Relaxed structures from a DFT study of the reaction O-H* + O-InMe2* → (O)2InMe* + CH4 (later ligand exchange; following O-H* + InMe3 → O-InMe2* + CH4; the grafted In is bonded to one O and one OH of the surface) on hydroxylated rutile SnO2(110), with 4.7 terminal OH and 4.7 bridging OH per nm²

They can include metastable forms and reference structures, such as a clean host or a free molecule. Learned potentials proposed many of the starting structures, and made any amorphous part.

A slab (C2H29InO108Sn48), relaxed in r2SCAN+rVV10 with the first 90 atoms held:
188
Lattice="11.7086 0 0 4.0184 10.9974 0 0 0 30" pbc="T T F"
H 0.828 0.143 6.003
H 3.453 1.976 6.006
H 6.062 3.806 6
H 8.692 5.643 6.003
H 11.317 7.475 6.007
H 13.927 9.304 6.001
O 2.922 1.295 6.444
O 5.537 3.125 6.444
O 8.164 4.962 6.444
O 10.786 6.794 6.445
O 13.402 8.622 6.445
O 4.319 10.459 6.444
H 6.565 1.755 6.693
H 9.187 3.588 6.692
H 11.807 5.422 6.694
H 2.718 7.256 6.695
H 5.341 9.089 6.694
H 7.963 10.921 6.693
O 7.095 1.01 7.107
O 9.716 2.843 7.107
O 12.337 4.676 7.109
O 3.249 6.51 7.108
O 5.871 8.343 7.108
O 8.492 10.176 7.108
O 9.669 0.12 8.24
O 12.29 1.953 8.241
O 3.202 3.786 8.242
O 5.824 5.619 8.24
O 8.445 7.452 8.241
O 11.066 9.284 8.242
Sn 2.659 1.777 8.392
Sn 5.279 3.61 8.392
Sn 7.901 5.443 8.391
Sn 10.522 7.275 8.392
Sn 13.143 9.109 8.392
Sn 4.056 10.942 8.392
Sn 8.5 1.793 8.464
Sn 11.122 3.626 8.466
Sn 2.034 5.459 8.466
Sn 4.655 7.292 8.465
Sn 7.277 9.125 8.466
Sn 9.898 10.958 8.466
O 4.719 1.633 8.638
O 7.339 3.466 8.635
O 9.961 5.299 8.638
O 12.582 7.132 8.639
O 3.494 8.965 8.635
O 6.116 10.798 8.637
O 7.262 0.776 9.745
O 9.883 2.609 9.745
O 12.504 4.442 9.746
O 3.417 6.274 9.745
O 6.038 8.107 9.745
O 8.659 9.94 9.746
O 11.658 0.071 10.449
O 2.571 1.904 10.45
O 5.192 3.738 10.449
O 7.813 5.571 10.449
O 10.434 7.403 10.45
O 13.055 9.236 10.45
Sn 1.314 0.911 11.747
O 5.114 1.058 11.712
Sn 3.936 2.744 11.747
O 7.735 2.891 11.712
Sn 6.556 4.577 11.747
O 10.356 4.724 11.713
Sn 9.178 6.41 11.747
O 12.977 6.557 11.713
Sn 11.799 8.243 11.747
O 3.89 8.39 11.713
Sn 14.42 10.076 11.748
O 6.511 10.223 11.714
Sn 7.173 0.905 11.802
Sn 9.794 2.737 11.802
Sn 12.415 4.57 11.802
Sn 3.328 6.403 11.802
Sn 5.949 8.236 11.802
Sn 8.57 10.069 11.803
O 9.226 0.759 11.857
O 11.847 2.592 11.857
O 2.76 4.425 11.857
O 5.381 6.258 11.858
O 8.002 8.091 11.858
O 10.623 9.924 11.857
O 2.657 1.782 13.054
O 5.278 3.615 13.054
O 7.899 5.448 13.054
O 10.52 7.281 13.055
O 13.141 9.114 13.055
O 4.054 10.947 13.054
O 7.121 0.975 13.846
O 9.743 2.81 13.847
O 12.365 4.643 13.846
O 3.282 6.469 13.848
O 5.902 8.302 13.849
O 8.524 10.136 13.849
O 9.642 0.166 15.042
O 12.263 1.998 15.04
O 8.418 7.496 15.048
Sn 11.697 0.017 15.099
Sn 2.604 1.848 15.106
Sn 5.228 3.684 15.097
O 3.173 3.827 15.058
Sn 7.851 5.517 15.1
O 5.798 5.664 15.05
Sn 10.472 7.35 15.099
Sn 13.097 9.186 15.105
O 11.04 9.33 15.059
Sn 5.843 0.013 15.155
O 4.663 1.697 15.191
Sn 8.466 1.845 15.152
O 7.287 3.532 15.188
Sn 11.087 3.678 15.152
O 9.909 5.364 15.188
Sn 13.708 5.512 15.151
O 12.531 7.199 15.191
Sn 4.624 7.346 15.155
O 3.445 9.027 15.179
Sn 7.241 9.174 15.151
O 6.066 10.859 15.183
O 7.204 0.858 16.446
O 12.449 4.524 16.447
O 3.365 6.357 16.45
O 9.831 2.686 16.451
O 5.981 8.198 16.464
O 8.592 10.019 16.456
O 11.627 0.123 17.144
O 2.512 1.937 17.169
O 5.143 3.806 17.151
O 7.765 5.645 17.157
O 10.384 7.472 17.155
O 13.041 9.304 17.164
O 5.059 1.113 18.262
O 7.686 2.956 18.265
O 10.303 4.786 18.275
O 12.934 6.618 18.268
O 3.856 8.446 18.323
Sn 3.899 2.784 18.419
Sn 6.527 4.619 18.431
Sn 9.147 6.455 18.438
Sn 11.778 8.293 18.418
O 6.462 10.265 18.39
Sn 1.254 0.947 18.473
Sn 7.122 0.978 18.502
Sn 9.749 2.802 18.509
Sn 12.365 4.645 18.503
Sn 3.284 6.461 18.5
Sn 5.9 8.302 18.528
Sn 8.537 10.13 18.508
Sn 14.41 10.142 18.465
O 9.183 0.803 18.641
O 11.823 2.652 18.648
O 2.732 4.455 18.637
O 10.613 9.961 18.625
O 5.363 6.291 18.653
O 7.976 8.125 18.679
O 2.691 1.759 19.802
O 5.303 3.57 19.785
O 7.928 5.406 19.798
O 10.557 7.251 19.789
O 13.164 9.068 19.797
O 4.036 10.97 19.778
H 3.209 1.039 20.244
H 5.834 2.824 20.198
H 8.458 4.66 20.208
H 11.087 6.51 20.206
H 13.681 8.334 20.224
O 6.854 1.442 20.454
O 9.484 3.27 20.463
O 12.122 5.122 20.458
O 3.049 6.862 20.463
O 8.402 10.602 20.468
O 5.659 8.464 20.588
H 5.144 7.678 20.839
H 6.283 0.769 20.856
H 8.93 2.596 20.883
H 11.583 4.446 20.893
H 2.487 6.181 20.863
H 8.052 9.86 20.976
In 4.627 10.133 21.687
H 1.97 1.45 22.218
H 13.697 9.667 22.238
H 3.069 0.106 22.558
C 2.038 0.445 22.633
H 14.616 8.186 22.567
C 14.619 9.27 22.661
H 1.763 0.486 23.689
H 14.667 9.539 23.717

A slab (C2H29InO108Sn48), relaxed in r2SCAN+rVV10 with the first 90 atoms held:
188
Lattice="11.7086 0 0 4.0184 10.9974 0 0 0 30" pbc="T T F"
H 0.828 0.143 6.003
H 3.453 1.976 6.006
H 6.062 3.806 6
H 8.692 5.643 6.003
H 11.317 7.475 6.007
H 13.927 9.304 6.001
O 2.922 1.295 6.444
O 5.537 3.125 6.444
O 8.164 4.962 6.444
O 10.786 6.794 6.445
O 13.402 8.622 6.445
O 4.319 10.459 6.444
H 6.565 1.755 6.693
H 9.187 3.588 6.692
H 11.807 5.422 6.694
H 2.718 7.256 6.695
H 5.341 9.089 6.694
H 7.963 10.921 6.693
O 7.095 1.01 7.107
O 9.716 2.843 7.107
O 12.337 4.676 7.109
O 3.249 6.51 7.108
O 5.871 8.343 7.108
O 8.492 10.176 7.108
O 9.669 0.12 8.24
O 12.29 1.953 8.241
O 3.202 3.786 8.242
O 5.824 5.619 8.24
O 8.445 7.452 8.241
O 11.066 9.284 8.242
Sn 2.659 1.777 8.392
Sn 5.279 3.61 8.392
Sn 7.901 5.443 8.391
Sn 10.522 7.275 8.392
Sn 13.143 9.109 8.392
Sn 4.056 10.942 8.392
Sn 8.5 1.793 8.464
Sn 11.122 3.626 8.466
Sn 2.034 5.459 8.466
Sn 4.655 7.292 8.465
Sn 7.277 9.125 8.466
Sn 9.898 10.958 8.466
O 4.719 1.633 8.638
O 7.339 3.466 8.635
O 9.961 5.299 8.638
O 12.582 7.132 8.639
O 3.494 8.965 8.635
O 6.116 10.798 8.637
O 7.262 0.776 9.745
O 9.883 2.609 9.745
O 12.504 4.442 9.746
O 3.417 6.274 9.745
O 6.038 8.107 9.745
O 8.659 9.94 9.746
O 11.658 0.071 10.449
O 2.571 1.904 10.45
O 5.192 3.738 10.449
O 7.813 5.571 10.449
O 10.434 7.403 10.45
O 13.055 9.236 10.45
Sn 1.314 0.911 11.747
O 5.114 1.058 11.712
Sn 3.936 2.744 11.747
O 7.735 2.891 11.712
Sn 6.556 4.577 11.747
O 10.356 4.724 11.713
Sn 9.178 6.41 11.747
O 12.977 6.557 11.713
Sn 11.799 8.243 11.747
O 3.89 8.39 11.713
Sn 14.42 10.076 11.748
O 6.511 10.223 11.714
Sn 7.173 0.905 11.802
Sn 9.794 2.737 11.802
Sn 12.415 4.57 11.802
Sn 3.328 6.403 11.802
Sn 5.949 8.236 11.802
Sn 8.57 10.069 11.803
O 9.226 0.759 11.857
O 11.847 2.592 11.857
O 2.76 4.425 11.857
O 5.381 6.258 11.858
O 8.002 8.091 11.858
O 10.623 9.924 11.857
O 2.657 1.782 13.054
O 5.278 3.615 13.054
O 7.899 5.448 13.054
O 10.52 7.281 13.055
O 13.141 9.114 13.055
O 4.054 10.947 13.054
O 7.125 0.968 13.847
O 9.744 2.808 13.845
O 12.364 4.641 13.845
O 3.282 6.475 13.845
O 5.906 8.3 13.851
O 8.525 10.133 13.85
O 12.262 1.998 15.043
O 3.175 3.828 15.046
Sn 11.703 0.02 15.105
O 9.647 0.166 15.057
Sn 2.609 1.847 15.101
Sn 8.465 1.845 15.144
Sn 5.225 3.682 15.108
Sn 7.85 5.515 15.099
Sn 13.709 5.51 15.148
O 5.796 5.661 15.064
Sn 10.473 7.346 15.098
O 8.419 7.495 15.054
Sn 13.094 9.184 15.095
O 11.038 9.327 15.054
Sn 5.841 0.008 15.159
O 4.671 1.696 15.183
O 7.284 3.529 15.195
Sn 11.087 3.677 15.155
O 9.908 5.36 15.179
O 12.532 7.197 15.185
Sn 4.624 7.348 15.159
O 3.445 9.032 15.186
Sn 7.246 9.177 15.16
O 6.067 10.859 15.176
O 7.208 0.86 16.447
O 12.449 4.52 16.448
O 3.364 6.348 16.44
O 9.812 2.694 16.45
O 5.985 8.204 16.464
O 8.587 10.043 16.47
O 2.537 1.939 17.145
O 10.387 7.454 17.148
O 13.013 9.308 17.147
O 11.658 0.135 17.164
O 5.137 3.772 17.175
O 7.773 5.626 17.155
O 3.838 8.441 18.234
O 7.671 2.933 18.336
O 10.302 4.787 18.271
O 12.929 6.615 18.263
O 5.095 1.126 18.353
Sn 6.52 4.619 18.421
Sn 9.145 6.459 18.44
Sn 11.774 8.276 18.415
Sn 14.409 10.118 18.411
O 6.494 10.282 18.404
Sn 7.144 0.943 18.494
Sn 1.302 0.976 18.483
Sn 3.871 2.771 18.466
Sn 9.744 2.812 18.506
Sn 12.369 4.634 18.507
Sn 3.281 6.471 18.493
Sn 5.904 8.297 18.527
Sn 8.53 10.135 18.544
O 9.226 0.797 18.648
O 11.802 2.635 18.637
O 2.732 4.48 18.632
O 5.356 6.287 18.628
O 10.601 9.932 18.59
O 7.981 8.128 18.658
O 2.641 1.808 19.782
O 5.265 3.648 19.807
O 7.918 5.408 19.792
O 10.56 7.241 19.79
O 13.167 9.09 19.784
O 4.071 10.887 19.799
H 8.454 4.676 20.21
H 11.089 6.495 20.201
H 13.694 8.349 20.203
H 4.586 10.129 20.211
H 5.701 3.021 20.406
O 3.028 6.957 20.447
O 6.966 1.061 20.51
O 9.532 3.308 20.467
O 12.11 5.107 20.458
O 5.525 8.684 20.46
O 8.544 10.473 20.579
H 9.433 10.858 20.73
H 4.915 8.012 20.802
H 7.661 0.536 20.924
H 9.032 2.633 20.942
H 11.545 4.439 20.874
H 2.503 6.275 20.89
In 3.236 0.918 21.686
H 0.61 0.427 22.243
H 5.684 2.049 22.312
H 4.422 3.308 22.316
H 5.57 9.942 22.512
C 1.538 0.023 22.646
C 4.655 2.278 22.588
H 1.599 0.265 23.707
H 4.562 2.185 23.671

A slab (C2H29InO108Sn48), relaxed in r2SCAN+rVV10 with the first 90 atoms held:
188
Lattice="11.7086 0 0 4.0184 10.9974 0 0 0 30" pbc="T T F"
H 0.828 0.143 6.003
H 3.453 1.976 6.006
H 6.062 3.806 6
H 8.692 5.643 6.003
H 11.317 7.475 6.007
H 13.927 9.304 6.001
O 2.922 1.295 6.444
O 5.537 3.125 6.444
O 8.164 4.962 6.444
O 10.786 6.794 6.445
O 13.402 8.622 6.445
O 4.319 10.459 6.444
H 6.565 1.755 6.693
H 9.187 3.588 6.692
H 11.807 5.422 6.694
H 2.718 7.256 6.695
H 5.341 9.089 6.694
H 7.963 10.921 6.693
O 7.095 1.01 7.107
O 9.716 2.843 7.107
O 12.337 4.676 7.109
O 3.249 6.51 7.108
O 5.871 8.343 7.108
O 8.492 10.176 7.108
O 9.669 0.12 8.24
O 12.29 1.953 8.241
O 3.202 3.786 8.242
O 5.824 5.619 8.24
O 8.445 7.452 8.241
O 11.066 9.284 8.242
Sn 2.659 1.777 8.392
Sn 5.279 3.61 8.392
Sn 7.901 5.443 8.391
Sn 10.522 7.275 8.392
Sn 13.143 9.109 8.392
Sn 4.056 10.942 8.392
Sn 8.5 1.793 8.464
Sn 11.122 3.626 8.466
Sn 2.034 5.459 8.466
Sn 4.655 7.292 8.465
Sn 7.277 9.125 8.466
Sn 9.898 10.958 8.466
O 4.719 1.633 8.638
O 7.339 3.466 8.635
O 9.961 5.299 8.638
O 12.582 7.132 8.639
O 3.494 8.965 8.635
O 6.116 10.798 8.637
O 7.262 0.776 9.745
O 9.883 2.609 9.745
O 12.504 4.442 9.746
O 3.417 6.274 9.745
O 6.038 8.107 9.745
O 8.659 9.94 9.746
O 11.658 0.071 10.449
O 2.571 1.904 10.45
O 5.192 3.738 10.449
O 7.813 5.571 10.449
O 10.434 7.403 10.45
O 13.055 9.236 10.45
Sn 1.314 0.911 11.747
O 5.114 1.058 11.712
Sn 3.936 2.744 11.747
O 7.735 2.891 11.712
Sn 6.556 4.577 11.747
O 10.356 4.724 11.713
Sn 9.178 6.41 11.747
O 12.977 6.557 11.713
Sn 11.799 8.243 11.747
O 3.89 8.39 11.713
Sn 14.42 10.076 11.748
O 6.511 10.223 11.714
Sn 7.173 0.905 11.802
Sn 9.794 2.737 11.802
Sn 12.415 4.57 11.802
Sn 3.328 6.403 11.802
Sn 5.949 8.236 11.802
Sn 8.57 10.069 11.803
O 9.226 0.759 11.857
O 11.847 2.592 11.857
O 2.76 4.425 11.857
O 5.381 6.258 11.858
O 8.002 8.091 11.858
O 10.623 9.924 11.857
O 2.657 1.782 13.054
O 5.278 3.615 13.054
O 7.899 5.448 13.054
O 10.52 7.281 13.055
O 13.141 9.114 13.055
O 4.054 10.947 13.054
O 7.125 0.969 13.847
O 9.742 2.81 13.844
O 12.364 4.644 13.846
O 3.282 6.477 13.846
O 8.523 10.133 13.85
O 5.905 8.301 13.852
O 12.263 1.999 15.035
O 3.172 3.829 15.041
Sn 11.702 0.021 15.106
O 9.647 0.167 15.057
Sn 2.608 1.848 15.101
Sn 8.466 1.846 15.146
Sn 5.224 3.682 15.104
Sn 11.088 3.677 15.147
Sn 7.85 5.516 15.101
Sn 13.709 5.51 15.149
O 5.797 5.663 15.063
Sn 10.472 7.348 15.1
O 8.419 7.494 15.052
Sn 13.093 9.184 15.095
O 11.037 9.328 15.051
Sn 5.839 0.009 15.156
O 4.667 1.695 15.178
O 7.286 3.531 15.192
O 9.908 5.362 15.19
O 12.53 7.196 15.185
Sn 4.624 7.349 15.159
O 3.444 9.034 15.188
Sn 7.246 9.176 15.16
O 6.067 10.859 15.183
O 7.204 0.859 16.442
O 9.831 2.69 16.445
O 3.363 6.348 16.44
O 12.444 4.517 16.452
O 5.987 8.201 16.465
O 8.594 10.027 16.468
O 2.523 1.954 17.147
O 13.008 9.303 17.143
O 11.655 0.146 17.168
O 5.13 3.776 17.162
O 7.769 5.639 17.163
O 10.386 7.464 17.156
O 3.839 8.445 18.227
O 5.074 1.112 18.302
O 7.698 2.963 18.268
O 10.301 4.784 18.316
O 12.922 6.618 18.258
Sn 6.511 4.614 18.416
Sn 9.145 6.461 18.441
Sn 11.772 8.29 18.425
Sn 14.401 10.119 18.408
O 6.493 10.281 18.404
Sn 1.305 0.975 18.486
Sn 7.132 0.969 18.487
Sn 3.874 2.772 18.466
Sn 9.741 2.8 18.498
Sn 12.372 4.638 18.508
Sn 3.276 6.476 18.491
Sn 5.903 8.295 18.529
Sn 8.529 10.136 18.541
O 9.206 0.786 18.613
O 2.736 4.482 18.634
O 5.35 6.283 18.633
O 10.606 9.956 18.635
O 11.801 2.64 18.69
O 7.981 8.129 18.663
O 2.643 1.807 19.786
O 5.312 3.577 19.795
O 7.9 5.424 19.799
O 10.553 7.251 19.797
O 13.179 9.079 19.779
O 4.063 10.896 19.8
H 5.821 2.833 20.217
H 11.088 6.518 20.213
H 13.709 8.337 20.194
H 4.574 10.136 20.214
H 8.383 4.729 20.296
O 6.84 1.335 20.449
O 3.028 6.958 20.445
O 9.382 3.074 20.481
O 12.18 5.16 20.464
O 5.515 8.683 20.459
O 8.524 10.466 20.582
H 7.667 1.692 20.81
H 4.902 8.012 20.797
H 9.43 10.752 20.793
H 2.485 6.283 20.876
H 10.027 2.631 21.042
H 11.723 4.476 20.966
In 3.239 0.931 21.697
H 0.602 0.406 22.242
H 4.545 3.279 22.246
H 5.653 1.928 22.547
H 5.581 9.933 22.49
C 1.537 0.013 22.638
C 4.628 2.274 22.659
H 1.595 0.241 23.703
H 4.375 2.308 23.719

A slab (C2H29InO108Sn48), relaxed in r2SCAN+rVV10 with the first 90 atoms held:
188
Lattice="11.7086 0 0 4.0184 10.9974 0 0 0 30" pbc="T T F"
H 0.828 0.143 6.003
H 3.453 1.976 6.006
H 6.062 3.806 6
H 8.692 5.643 6.003
H 11.317 7.475 6.007
H 13.927 9.304 6.001
O 2.922 1.295 6.444
O 5.537 3.125 6.444
O 8.164 4.962 6.444
O 10.786 6.794 6.445
O 13.402 8.622 6.445
O 4.319 10.459 6.444
H 6.565 1.755 6.693
H 9.187 3.588 6.692
H 11.807 5.422 6.694
H 2.718 7.256 6.695
H 5.341 9.089 6.694
H 7.963 10.921 6.693
O 7.095 1.01 7.107
O 9.716 2.843 7.107
O 12.337 4.676 7.109
O 3.249 6.51 7.108
O 5.871 8.343 7.108
O 8.492 10.176 7.108
O 9.669 0.12 8.24
O 12.29 1.953 8.241
O 3.202 3.786 8.242
O 5.824 5.618 8.24
O 8.445 7.452 8.241
O 11.066 9.284 8.242
Sn 2.659 1.777 8.392
Sn 5.279 3.61 8.392
Sn 7.901 5.443 8.391
Sn 10.522 7.275 8.392
Sn 13.143 9.109 8.392
Sn 4.056 10.942 8.392
Sn 8.5 1.793 8.464
Sn 11.122 3.626 8.466
Sn 2.034 5.459 8.466
Sn 4.655 7.292 8.465
Sn 7.277 9.125 8.466
Sn 9.898 10.958 8.466
O 4.719 1.633 8.638
O 7.339 3.466 8.635
O 9.961 5.299 8.638
O 12.582 7.132 8.638
O 3.494 8.965 8.635
O 6.116 10.798 8.637
O 7.262 0.776 9.745
O 9.883 2.609 9.745
O 12.504 4.442 9.746
O 3.417 6.274 9.746
O 6.038 8.107 9.745
O 8.659 9.94 9.746
O 11.658 0.071 10.449
O 2.571 1.904 10.45
O 5.192 3.738 10.449
O 7.813 5.57 10.449
O 10.434 7.403 10.45
O 13.056 9.236 10.45
Sn 1.314 0.911 11.747
O 5.114 1.058 11.712
Sn 3.936 2.744 11.747
O 7.735 2.891 11.712
Sn 6.556 4.577 11.747
O 10.356 4.724 11.713
Sn 9.178 6.41 11.747
O 12.977 6.557 11.713
Sn 11.799 8.243 11.747
O 3.89 8.39 11.713
Sn 14.42 10.076 11.748
O 6.511 10.223 11.714
Sn 7.173 0.904 11.802
Sn 9.794 2.737 11.802
Sn 12.415 4.57 11.802
Sn 3.328 6.403 11.802
Sn 5.949 8.236 11.802
Sn 8.57 10.069 11.802
O 9.226 0.759 11.857
O 11.847 2.592 11.857
O 2.76 4.425 11.858
O 5.381 6.258 11.858
O 8.002 8.091 11.858
O 10.623 9.924 11.857
O 2.657 1.782 13.054
O 5.278 3.615 13.054
O 7.899 5.448 13.054
O 10.52 7.28 13.054
O 13.141 9.114 13.054
O 4.054 10.947 13.054
O 7.127 0.97 13.849
O 9.742 2.808 13.846
O 12.364 4.642 13.846
O 3.278 6.476 13.845
O 5.904 8.302 13.848
O 8.524 10.135 13.848
O 12.264 1.998 15.041
O 3.176 3.831 15.04
O 8.419 7.497 15.05
O 11.039 9.328 15.047
Sn 11.7 0.021 15.105
O 9.644 0.165 15.058
Sn 2.609 1.85 15.099
Sn 5.225 3.68 15.106
Sn 7.85 5.517 15.097
O 5.794 5.66 15.057
Sn 10.473 7.349 15.1
Sn 13.094 9.183 15.099
Sn 5.844 0.009 15.152
O 4.67 1.694 15.181
Sn 8.464 1.845 15.155
O 7.285 3.53 15.19
Sn 11.088 3.678 15.152
O 9.909 5.364 15.186
Sn 13.709 5.51 15.152
O 12.531 7.197 15.186
Sn 4.622 7.345 15.151
O 3.444 9.032 15.19
Sn 7.246 9.179 15.156
O 6.067 10.859 15.178
O 9.825 2.691 16.445
O 12.452 4.519 16.45
O 3.362 6.357 16.446
O 5.987 8.19 16.45
O 7.195 0.855 16.456
O 8.602 10.032 16.464
O 2.541 1.954 17.143
O 11.646 0.138 17.163
O 5.134 3.769 17.169
O 7.765 5.638 17.151
O 10.387 7.477 17.156
O 13.006 9.304 17.154
O 7.68 2.945 18.264
O 10.308 4.788 18.264
O 12.925 6.618 18.274
O 3.848 8.45 18.267
O 6.477 10.278 18.324
O 5.068 1.101 18.392
Sn 6.52 4.616 18.419
Sn 9.149 6.452 18.432
Sn 11.77 8.287 18.438
Sn 14.4 10.124 18.418
Sn 1.305 0.977 18.465
Sn 7.141 0.964 18.509
Sn 3.875 2.78 18.472
Sn 9.743 2.81 18.502
Sn 12.37 4.634 18.509
Sn 3.278 6.477 18.502
Sn 5.907 8.294 18.5
Sn 8.522 10.135 18.53
O 9.218 0.796 18.62
O 11.804 2.636 18.638
O 2.736 4.485 18.645
O 5.354 6.287 18.634
O 7.986 8.124 18.652
O 10.598 9.957 18.677
O 2.638 1.808 19.775
O 5.309 3.596 19.803
O 7.925 5.402 19.785
O 10.552 7.237 19.798
O 13.179 9.083 19.789
O 4.077 10.902 19.798
H 8.456 4.656 20.197
H 11.082 6.49 20.207
H 13.709 8.342 20.206
H 4.593 10.169 20.227
H 5.822 2.88 20.252
O 7.019 1.425 20.471
O 9.474 3.274 20.454
O 12.105 5.104 20.462
O 3.035 6.955 20.458
O 5.672 8.688 20.464
O 8.281 10.301 20.59
H 7.765 9.516 20.842
H 8.904 2.6 20.855
H 11.553 4.431 20.885
H 2.501 6.277 20.895
H 5.11 8.006 20.861
H 6.682 0.677 20.979
In 3.234 0.979 21.688
H 0.603 0.577 22.283
H 4.421 3.343 22.305
H 5.689 2.112 22.383
H 5.483 10.039 22.497
C 4.646 2.321 22.61
C 1.516 0.116 22.658
H 1.599 0.318 23.726
H 4.5 2.239 23.687

A slab (CH25InO108Sn48), relaxed in r2SCAN+rVV10 with the first 90 atoms held:
183
Lattice="11.7086 0 0 4.0184 10.9974 0 0 0 30" pbc="T T F"
H 0.828 0.143 6.003
H 3.453 1.976 6.006
H 6.062 3.806 6
H 8.692 5.643 6.003
H 11.317 7.475 6.007
H 13.927 9.304 6.001
O 2.922 1.295 6.444
O 5.537 3.125 6.444
O 8.164 4.962 6.444
O 10.786 6.794 6.445
O 13.402 8.622 6.445
O 4.319 10.459 6.444
H 6.565 1.755 6.693
H 9.187 3.588 6.692
H 11.807 5.422 6.694
H 2.718 7.256 6.695
H 5.341 9.089 6.694
H 7.963 10.921 6.693
O 7.095 1.01 7.107
O 9.716 2.843 7.107
O 12.337 4.676 7.109
O 3.249 6.51 7.108
O 5.871 8.343 7.108
O 8.492 10.176 7.108
O 9.669 0.12 8.24
O 12.29 1.953 8.241
O 3.202 3.786 8.242
O 5.824 5.618 8.24
O 8.445 7.452 8.241
O 11.066 9.284 8.242
Sn 2.659 1.777 8.392
Sn 5.279 3.61 8.392
Sn 7.901 5.443 8.391
Sn 10.522 7.275 8.392
Sn 13.143 9.109 8.392
Sn 4.056 10.942 8.392
Sn 8.5 1.793 8.464
Sn 11.122 3.626 8.466
Sn 2.034 5.459 8.466
Sn 4.655 7.292 8.465
Sn 7.277 9.125 8.466
Sn 9.898 10.958 8.466
O 4.719 1.633 8.638
O 7.339 3.466 8.635
O 9.961 5.299 8.638
O 12.582 7.132 8.638
O 3.494 8.965 8.635
O 6.116 10.798 8.637
O 7.262 0.776 9.745
O 9.883 2.609 9.745
O 12.504 4.442 9.746
O 3.417 6.274 9.746
O 6.038 8.107 9.745
O 8.659 9.94 9.746
O 11.658 0.071 10.449
O 2.571 1.904 10.45
O 5.192 3.738 10.449
O 7.813 5.57 10.449
O 10.434 7.403 10.45
O 13.056 9.236 10.45
Sn 1.314 0.911 11.747
O 5.114 1.058 11.712
Sn 3.936 2.744 11.747
O 7.735 2.891 11.712
Sn 6.556 4.577 11.747
O 10.356 4.724 11.713
Sn 9.178 6.41 11.747
O 12.977 6.557 11.713
Sn 11.799 8.243 11.747
O 3.89 8.39 11.713
Sn 14.42 10.076 11.748
O 6.511 10.223 11.714
Sn 7.173 0.904 11.802
Sn 9.794 2.737 11.802
Sn 12.415 4.57 11.802
Sn 3.328 6.403 11.802
Sn 5.949 8.236 11.802
Sn 8.57 10.069 11.802
O 9.226 0.759 11.857
O 11.847 2.592 11.857
O 2.76 4.425 11.858
O 5.381 6.258 11.858
O 8.002 8.091 11.858
O 10.623 9.924 11.857
O 2.657 1.782 13.054
O 5.278 3.615 13.054
O 7.899 5.448 13.054
O 10.52 7.28 13.054
O 13.141 9.114 13.054
O 4.054 10.947 13.054
O 7.127 0.972 13.847
O 9.743 2.812 13.847
O 12.363 4.644 13.847
O 3.28 6.472 13.847
O 5.903 8.294 13.845
O 8.531 10.132 13.845
O 9.639 0.166 15.031
O 3.175 3.834 15.03
Sn 5.85 0.014 15.148
Sn 11.694 0.015 15.086
Sn 2.613 1.853 15.088
O 12.264 1.998 15.053
Sn 5.22 3.677 15.124
Sn 7.848 5.511 15.099
O 5.791 5.657 15.069
Sn 10.478 7.35 15.1
O 8.42 7.495 15.057
Sn 7.244 9.175 15.134
Sn 13.102 9.188 15.122
O 11.045 9.332 15.067
O 4.671 1.69 15.168
Sn 8.465 1.844 15.153
O 7.279 3.526 15.194
Sn 11.088 3.68 15.157
O 9.908 5.366 15.189
Sn 13.711 5.513 15.153
O 12.537 7.203 15.194
Sn 4.618 7.34 15.152
O 3.448 9.023 15.169
O 6.068 10.859 15.182
O 9.817 2.691 16.445
O 5.981 8.206 16.446
O 8.59 10.03 16.446
O 7.2 0.851 16.46
O 12.452 4.537 16.45
O 3.363 6.359 16.46
O 11.615 0.108 17.117
O 2.556 1.963 17.122
O 5.104 3.739 17.197
O 7.751 5.624 17.15
O 10.407 7.482 17.155
O 13.074 9.32 17.195
Sn 1.231 1.032 18.348
O 7.677 2.938 18.27
O 10.297 4.799 18.252
O 12.947 6.625 18.29
O 3.881 8.437 18.34
O 5.068 1.077 18.36
Sn 6.503 4.591 18.424
Sn 9.15 6.446 18.414
Sn 11.803 8.3 18.43
O 6.479 10.261 18.447
Sn 7.143 0.961 18.52
Sn 9.732 2.819 18.503
Sn 12.361 4.661 18.512
Sn 3.291 6.455 18.521
Sn 5.921 8.262 18.491
Sn 8.546 10.113 18.487
Sn 14.469 10.149 18.538
Sn 3.85 2.723 18.553
O 11.783 2.693 18.575
O 5.36 6.271 18.637
O 7.993 8.109 18.612
O 9.213 0.803 18.663
O 2.727 4.459 18.689
O 10.614 9.952 18.677
O 2.579 1.649 19.762
O 5.304 3.558 19.832
O 7.915 5.404 19.776
O 10.549 7.262 19.787
O 13.191 9.076 19.831
O 4.183 10.992 19.757
H 5.845 2.827 20.247
H 8.446 4.668 20.199
H 11.071 6.513 20.206
H 13.714 8.329 20.242
O 6.931 1.45 20.479
O 9.491 3.299 20.456
O 12.064 5.125 20.461
O 3.076 6.949 20.48
O 5.845 8.544 20.533
O 8.298 10.249 20.552
H 6.451 0.757 20.949
H 8.96 2.616 20.889
H 11.499 4.45 20.866
H 2.587 6.259 20.949
H 5.051 8.11 20.886
H 8.526 9.395 20.942
In 6.126 10.719 20.919
C 1.805 0.2 22.981
H 1.052 0.983 23.042
H 2.742 0.556 23.405
H 5.484 10.315 23.519
